Relaxed structures: amorphous Si67Mg20Al13 oxide

A learned potential made each cell by melting and quenching, and DFT then relaxed it at 0 K.

A cell of the glass, with its volume free (Al4Mg7O61Si24), relaxed in r2SCAN+rVV10:
96
Lattice="11.0844 0 0 0 11.0844 0 0 0 11.0844" pbc="T T T"
Si 6.752 5.376 0.01
Si 4.485 8.895 0.399
O 3.959 2.49 0.763
O 4.215 7.333 0.788
Si 2.776 6.575 0.934
O 2.906 4.963 1.008
O 10.054 7.228 1.331
O 10.092 3.245 1.447
O 6.151 5.593 1.533
Si 3.074 3.493 1.659
O 4.855 9.83 1.661
O 1.665 2.692 1.952
O 2.208 7.176 2.333
Si 0.125 3.183 2.536
Si 9.583 7.128 2.828
O 8.727 5.719 3.027
Si 5.762 5.959 3.042
O 3.76 3.648 3.119
O 8.667 8.46 3.248
Si 4.723 10.056 3.247
Mg 2.064 0.96 3.323
O 0.362 4.539 3.376
O 6.369 7.397 3.388
O 11.078 1.875 3.543
O 4.236 6.165 3.567
O 4.004 0.354 3.652
Si 3.125 7.371 3.682
O 3.864 8.796 3.817
O 6.326 9.947 3.788
O 10.75 7.173 3.933
O 8.372 3.031 3.966
Si 8.128 4.632 4.031
O 6.48 4.836 4.024
Si 7.239 8.577 3.953
O 0.634 10.579 3.968
Al 0.779 5.834 4.471
Si 10.781 0.666 4.609
O 9.128 0.537 4.693
Si 3.244 3.661 4.666
O 2.391 2.265 4.821
O 1.981 7.266 4.813
Mg 0.562 8.775 4.807
Si 8.221 1.854 5.099
O 2.3 4.868 5.162
O 6.717 1.34 5.3
Mg 4.674 1.367 5.396
O 8.531 5.009 5.541
O 4.524 3.418 5.62
O 7.414 8.652 5.608
Mg 6.8 10.538 5.764
O 0.239 1.049 6.065
O 11.043 5.685 6.14
Mg 5.952 4.608 6.165
O 5 10.545 6.208
Al 1.704 1.842 6.434
O 6.193 6.445 6.477
O 8.79 2.34 6.553
O 11.064 9.041 6.615
O 2.54 9.424 6.617
Si 9.52 5.628 6.684
O 3.11 0.931 6.907
Si 7.262 7.522 6.88
Mg 1.686 5.251 6.954
O 8.799 7.004 7.101
Si 3.675 10.494 7.08
O 1.48 3.249 7.436
Si 1.23 9.028 7.56
O 6.755 3.595 7.689
Si 8.38 3.245 7.823
O 9.364 4.536 7.888
O 1.544 7.511 8.164
O 6.848 8.411 8.175
O 3.941 10.194 8.644
O 1.529 5.205 8.888
O 1.336 9.993 8.908
Si 1.393 3.551 9.061
O 8.248 2.604 9.329
Al 6.425 2.888 9.356
O 5.115 1.78 9.504
Si 1.021 6.653 9.454
O 2.876 3.232 9.622
O 10.547 6.667 9.671
Si 2.715 10.369 9.692
O 0.109 3.135 9.828
Si 6.798 8.049 9.776
O 6.254 6.525 10.044
O 2.717 0.778 10.282
Si 3.736 2.043 10.287
O 8.232 8.163 10.45
O 5.705 9.031 10.458
O 6.172 3.982 10.626
Mg 9.557 3.531 10.74
O 1.819 6.961 10.806
Al 9.337 6.906 10.88
O 3.053 9.4 10.929
O 8.4 5.356 11.025

A cell of the glass, with its volume free (Al6Mg7O64Si24), relaxed in r2SCAN+rVV10:
101
Lattice="11.1747 0 0 0 11.1747 0 0 0 11.1747" pbc="T T T"
Al 4.697 4.511 0.088
O 8.634 7.955 0.122
O 5.642 1.304 0.237
Al 7.444 1.098 0.288
O 5.286 8.765 0.315
O 8.45 5.261 0.418
O 8.225 2.604 0.464
Mg 7.335 9.521 0.508
O 4.25 6.127 0.627
O 3.56 3.265 0.683
Si 5.446 7.15 0.654
O 3.232 10.383 0.74
O 1.706 1.289 0.803
O 6.119 4.045 1.109
Si 7.773 3.967 1.164
O 10.999 8.177 1.332
O 7.676 11.135 1.633
Si 2.251 0.043 1.703
Mg 4.867 2.289 1.924
O 6.303 7.261 2.017
O 1.125 10.267 2.344
O 8.366 4.044 2.708
Si 0.167 8.994 2.679
O 3.167 0.769 2.84
Si 7.003 0.251 3.109
O 6.408 1.756 3.116
O 3.526 8.601 3.112
O 5.89 10.29 3.173
O 9.968 9.588 3.313
Si 6.456 6.62 3.495
O 4.091 2.943 3.736
O 8.052 6.434 3.698
O 0.801 7.902 3.72
O 5.623 5.292 3.898
Al 4.959 9.095 3.927
Si 8.606 4.944 4.041
Si 3.097 1.77 4.169
O 8.108 0.025 4.27
Mg 5.924 3.284 4.306
Al 2.448 8.415 4.439
O 10.622 0.714 4.466
O 1.572 2.223 4.505
Si 9.597 10.649 4.5
O 5.893 7.702 4.558
O 9.987 5.203 4.787
O 7.585 4.22 5.133
Mg 10.958 6.886 5.119
O 3.065 6.971 5.333
O 3.652 0.947 5.435
O 4.241 9.519 5.445
Si 0.396 1.593 5.45
Mg 4.86 6.216 5.467
O 1.56 9.457 5.523
O 9.711 9.822 5.885
O 0.98 5.641 6.122
O 10.72 2.637 6.309
Si 4.141 10.846 6.312
O 6.211 2.739 6.527
O 1.032 0.644 6.574
Mg 10.582 4.487 6.577
Si 2.357 6.247 6.597
Si 7.236 4.037 6.736
O 5.594 0.08 6.842
Si 1.536 10.323 6.869
O 3.599 5.189 7.062
O 10.192 7.551 7.063
O 6.119 5.242 7.167
O 8.025 1.01 7.296
Si 10.132 9.193 7.304
Si 6.498 1.292 7.379
O 8.606 3.919 7.512
O 3.038 10.521 7.48
Mg 9.494 2.082 7.792
O 2.162 7.347 7.789
O 0.42 9.665 7.843
Si 4.826 5.325 8.236
O 11.013 5.101 8.503
O 9.106 9.596 8.482
Al 10.165 6.642 8.616
O 4.53 6.854 8.732
O 5.885 1.641 8.86
O 8.544 6.376 9.132
O 10.038 0.964 9.225
Si 2.978 7.197 9.191
O 4.886 4.361 9.498
Al 1.073 4.8 9.638
Si 9.34 10.794 9.612
O 4.775 10.579 9.789
O 3.393 1.604 9.926
O 2.321 5.912 9.904
Si 4.901 1.02 9.964
O 10.895 7.465 9.973
O 3.027 8.532 10.078
O 1.349 3.287 10.304
O 7.843 10.969 10.319
Si 8.064 6.5 10.63
O 6.471 6.678 10.664
Si 4.016 9.578 10.794
O 10.193 9.988 10.796
Si 2.45 2.373 11.016
Si 10.269 8.413 11.097

A cell of the glass, with its volume free (Al4Mg7O61Si24), relaxed in r2SCAN+rVV10:
96
Lattice="11.0464 0 0 0 11.0464 0 0 0 11.0464" pbc="T T T"
O 10.421 0.456 0.135
Si 8.957 10.832 0.109
O 7.757 0.868 0.22
Si 7.573 2.502 0.416
O 11.045 4.886 0.502
Si 2.391 7.501 0.48
O 9.864 7.542 0.504
O 0.842 2.46 0.607
O 6.067 3.038 0.575
O 8.013 5.475 0.664
O 3.259 6.163 0.718
Si 4.633 2.709 1.183
O 4.417 10.231 1.226
Si 0.37 1.066 1.304
O 8.933 9.747 1.336
O 5.622 6.146 1.734
O 1.563 0.162 1.784
O 8.297 2.757 1.831
Si 9.16 8.228 1.822
O 4.013 3.985 1.914
Si 7.227 6.053 1.873
O 1.944 8.064 1.941
Si 4.136 5.587 1.955
O 7.743 7.591 2.211
O 4.843 1.584 2.308
Si 4.967 0.004 2.491
O 10.412 1.377 2.572
O 6.523 10.628 2.723
O 10.24 7.827 2.988
Si 9.117 2.162 3.068
O 7.496 5.2 3.231
O 3.521 6.093 3.358
Al 2.265 7.247 3.434
Mg 1.929 10.3 3.402
O 9.573 3.499 3.884
O 4.089 10.81 3.871
O 8.144 1.202 4.003
Si 7.529 10.731 3.993
O 8.836 9.772 4.071
Si 8.549 4.681 4.296
O 0.951 6.436 4.352
Si 10.498 7.072 4.38
O 2.524 8.613 4.503
O 0.403 10.552 4.55
O 9.428 5.968 4.812
Si 10.092 10.046 5.115
O 6.535 10.165 5.191
O 7.692 4.04 5.479
O 10.448 8.329 5.52
Al 4.89 10.864 5.452
Mg 1.761 5.62 6.081
Si 2.923 8.464 6.073
O 3.367 6.885 6.345
O 4.21 9.442 6.284
Mg 6.061 8.648 6.448
O 9.458 10.639 6.455
O 5.356 1.03 6.562
O 6.217 5.735 6.848
Si 7.209 4.46 6.943
O 1.61 8.787 6.983
O 0.305 6.499 7.061
Si 0.131 8.083 7.099
O 1.461 4.14 7.271
Al 4.629 6.168 7.481
O 6.417 3.204 7.568
Si 6.266 1.606 7.759
O 8.568 4.578 7.859
O 7.172 9.242 7.892
O 7.818 1.029 7.971
Al 8.584 10.366 7.957
Mg 10.67 4.934 8.061
O 5.191 7.706 8.128
O 10.129 8.727 8.082
O 3.811 4.859 8.2
Si 2.561 3.858 8.438
O 3.045 2.281 8.5
Mg 8.938 2.633 8.649
Si 6.369 8.339 9.07
O 5.487 1.42 9.164
O 10.651 3.309 9.314
O 9.98 6.146 9.513
Si 3.923 1.463 9.592
O 7.41 7.253 9.597
Mg 9.204 8.049 9.621
O 8.811 10.058 9.738
O 3.549 10.942 9.798
O 1.908 4.201 9.896
Mg 8.123 5.271 9.851
O 8.098 3.27 10.182
O 5.69 9.324 10.162
Si 0.551 3.624 10.6
O 1.123 7.115 10.604
O 3.23 8.547 10.656
Si 4.229 9.793 10.719
Si 10.789 6.332 10.895
O 3.718 2.18 11.022
